Relaxed structures from a DFT study of CH3CCHCCH2 adsorbed on Si-terminated PtSi(011) (axes b < a < c)

They can include metastable forms and reference structures, such as a clean host or a free molecule. Learned potentials proposed many of the starting structures, and made any amorphous part.

A slab (C5H6Pt48Si48), relaxed in rev-vdW-DF2 with the first 48 atoms held:
107
Lattice="13.2958 0 0 -5.9615 11.8844 0 0 0 25" pbc="T T F"
Si 6.135 1.099 6
Si 12.101 1.52 6
Si 1.321 4.07 6
Si 7.286 4.491 6
Si -3.494 7.041 6
Si 2.472 7.462 6
Si 4.988 10.012 6
Si -2.342 10.433 6
Pt 3.877 0.831 6.859
Pt 8.06 2.352 6.859
Pt -0.938 3.802 6.859
Pt 3.245 5.323 6.859
Pt 7.544 6.773 6.859
Pt -1.569 8.294 6.859
Pt 2.729 9.744 6.859
Pt 6.912 11.265 6.859
Pt 10.164 0.376 7.21
Pt 1.167 1.826 7.21
Pt 5.35 3.347 7.21
Pt 9.648 4.797 7.21
Pt 0.535 6.318 7.21
Pt 4.834 7.768 7.21
Pt -4.279 9.289 7.21
Pt 0.019 10.739 7.21
Si 7.906 0.108 8.069
Si 10.422 2.658 8.069
Si 3.091 3.079 8.069
Si 5.607 5.629 8.069
Si -1.723 6.051 8.069
Si 0.793 8.601 8.069
Si 6.758 9.022 8.069
Si -4.021 11.572 8.069
Si 4.608 0.151 9.099
Si 7.124 2.701 9.099
Si -0.206 3.122 9.099
Si 2.31 5.672 9.099
Si 8.275 6.093 9.099
Si -2.505 8.643 9.099
Si 3.461 9.065 9.099
Si 5.977 11.615 9.099
Pt 0.567 0.984 9.958
Pt 4.866 2.433 9.958
Pt 9.049 3.955 9.958
Pt 0.051 5.405 9.958
Pt 4.234 6.926 9.958
Pt 8.533 8.376 9.958
Pt -0.58 9.897 9.958
Pt 3.719 11.347 9.958
Pt 6.94 0.495 10.243
Pt 11.173 1.962 10.284
Pt 2.138 3.445 10.266
Pt 6.359 4.938 10.265
Pt -2.673 6.417 10.272
Pt 1.542 7.893 10.255
Pt 5.81 9.383 10.259
Pt -3.27 10.878 10.26
Si 1.713 10.216 11.019
Si 2.837 1.299 11.12
Si 8.941 1.646 11.125
Si -1.971 4.272 11.129
Si 4.129 4.605 11.122
Si 6.518 7.239 11.114
Si -0.687 7.574 11.134
Si 7.795 10.552 11.127
Si -0.467 1.221 12.3
Si 5.53 1.65 12.274
Si 8.062 4.198 12.292
Si 0.696 4.614 12.302
Si 3.23 7.123 12.27
Si 9.21 7.594 12.295
Si -1.604 10.134 12.301
Si 4.391 10.55 12.286
Pt 0.404 11.329 12.94
Pt 1.531 2.426 13.037
Pt 5.729 3.945 13.044
Pt 5.208 8.356 13.026
Pt 10.491 0.933 13.121
Pt 10.032 5.422 13.056
Pt 0.885 6.911 13.096
Pt 2.434 9.303 13.061
Pt -3.912 9.895 13.066
Pt 3.575 0.431 13.199
Pt 7.842 1.909 13.214
Pt -1.267 3.377 13.213
Pt 3.014 4.862 13.205
Pt 7.247 6.362 13.194
Pt 6.682 10.812 13.212
Pt -1.763 7.872 13.252
Si 0.232 9.148 14.118
Si 2.551 11.568 14.11
Si 1.288 0.182 14.164
Si 3.814 2.716 14.164
Si 9.756 3.149 14.177
Si -1.004 5.678 14.169
Si 4.965 6.103 14.16
Si 7.463 8.648 14.165
C 0.382 9.577 15.948
C 2.504 11.098 15.927
H -1.407 8.515 16.459
C 1.526 10.329 16.489
H 4.582 11.313 16.468
H 9.594 0.896 16.701
C -0.548 9.094 16.804
C 3.592 11.681 16.789
H 1.588 10.235 17.586
H 3.452 11.421 17.849
H -0.475 9.272 17.883

A slab (C5H6Pt48Si48), relaxed in rev-vdW-DF2 with the first 48 atoms held:
107
Lattice="13.2958 0 0 -5.9615 11.8844 0 0 0 25" pbc="T T F"
Si 6.135 1.099 6
Si 12.101 1.52 6
Si 1.321 4.07 6
Si 7.286 4.491 6
Si -3.494 7.041 6
Si 2.472 7.462 6
Si 4.988 10.012 6
Si -2.342 10.433 6
Pt 3.877 0.831 6.859
Pt 8.06 2.352 6.859
Pt -0.938 3.802 6.859
Pt 3.245 5.323 6.859
Pt 7.544 6.773 6.859
Pt -1.569 8.294 6.859
Pt 2.729 9.744 6.859
Pt 6.912 11.265 6.859
Pt 10.164 0.376 7.21
Pt 1.167 1.826 7.21
Pt 5.35 3.347 7.21
Pt 9.648 4.797 7.21
Pt 0.535 6.318 7.21
Pt 4.834 7.768 7.21
Pt -4.279 9.289 7.21
Pt 0.019 10.739 7.21
Si 7.906 0.108 8.069
Si 10.422 2.658 8.069
Si 3.091 3.079 8.069
Si 5.607 5.629 8.069
Si -1.723 6.051 8.069
Si 0.793 8.601 8.069
Si 6.758 9.022 8.069
Si -4.021 11.572 8.069
Si 4.608 0.151 9.099
Si 7.124 2.701 9.099
Si -0.206 3.122 9.099
Si 2.31 5.672 9.099
Si 8.275 6.093 9.099
Si -2.505 8.643 9.099
Si 3.461 9.065 9.099
Si 5.977 11.615 9.099
Pt 0.567 0.984 9.958
Pt 4.866 2.433 9.958
Pt 9.049 3.955 9.958
Pt 0.051 5.405 9.958
Pt 4.234 6.926 9.958
Pt 8.533 8.376 9.958
Pt -0.58 9.897 9.958
Pt 3.719 11.347 9.958
Pt 5.81 9.377 10.24
Pt 6.953 0.473 10.262
Pt 11.178 1.97 10.255
Pt 2.133 3.447 10.272
Pt 6.361 4.931 10.253
Pt -2.677 6.408 10.261
Pt 1.547 7.911 10.265
Pt -3.276 10.883 10.265
Si 2.856 1.307 11.094
Si 8.945 1.642 11.113
Si -1.968 4.269 11.127
Si 4.131 4.613 11.125
Si 6.555 7.215 11.111
Si -0.683 7.577 11.122
Si 1.693 10.214 11.118
Si 7.748 10.588 11.13
Si -0.438 1.245 12.31
Si 5.553 1.674 12.273
Si 8.064 4.208 12.299
Si 0.723 4.612 12.296
Si 3.214 7.147 12.291
Si 9.231 7.559 12.271
Si -1.576 10.131 12.274
Si 4.365 10.546 12.258
Pt 5.233 8.337 12.916
Pt 10.531 0.973 13.022
Pt 5.752 3.977 13.044
Pt -3.925 9.875 12.981
Pt 0.39 11.356 13.03
Pt 1.556 2.411 13.068
Pt 10.041 5.398 13.062
Pt 0.902 6.923 13.051
Pt 3.614 0.436 13.162
Pt 7.843 1.905 13.194
Pt -1.235 3.4 13.213
Pt 3.021 4.862 13.209
Pt -1.779 7.849 13.209
Pt 2.424 9.325 13.192
Pt 7.279 6.39 13.272
Pt 6.686 10.853 13.308
Si 1.371 0.163 14.107
Si 3.851 2.719 14.142
Si 4.969 6.125 14.148
Si 7.529 8.672 14.122
Si 2.636 11.623 14.149
Si 9.784 3.132 14.174
Si -0.983 5.692 14.184
Si 0.155 9.104 14.177
H 4.886 9.663 15.207
C 7.019 9.905 15.532
C 5.694 10.289 15.592
C -4.627 11.755 15.958
H 5.407 11.159 16.192
C -5.315 10.662 16.351
H 3.241 0.675 16.581
C 2.185 0.678 16.896
H 1.863 1.732 16.901
H 8.083 10.292 17.382
H 2.126 0.292 17.924
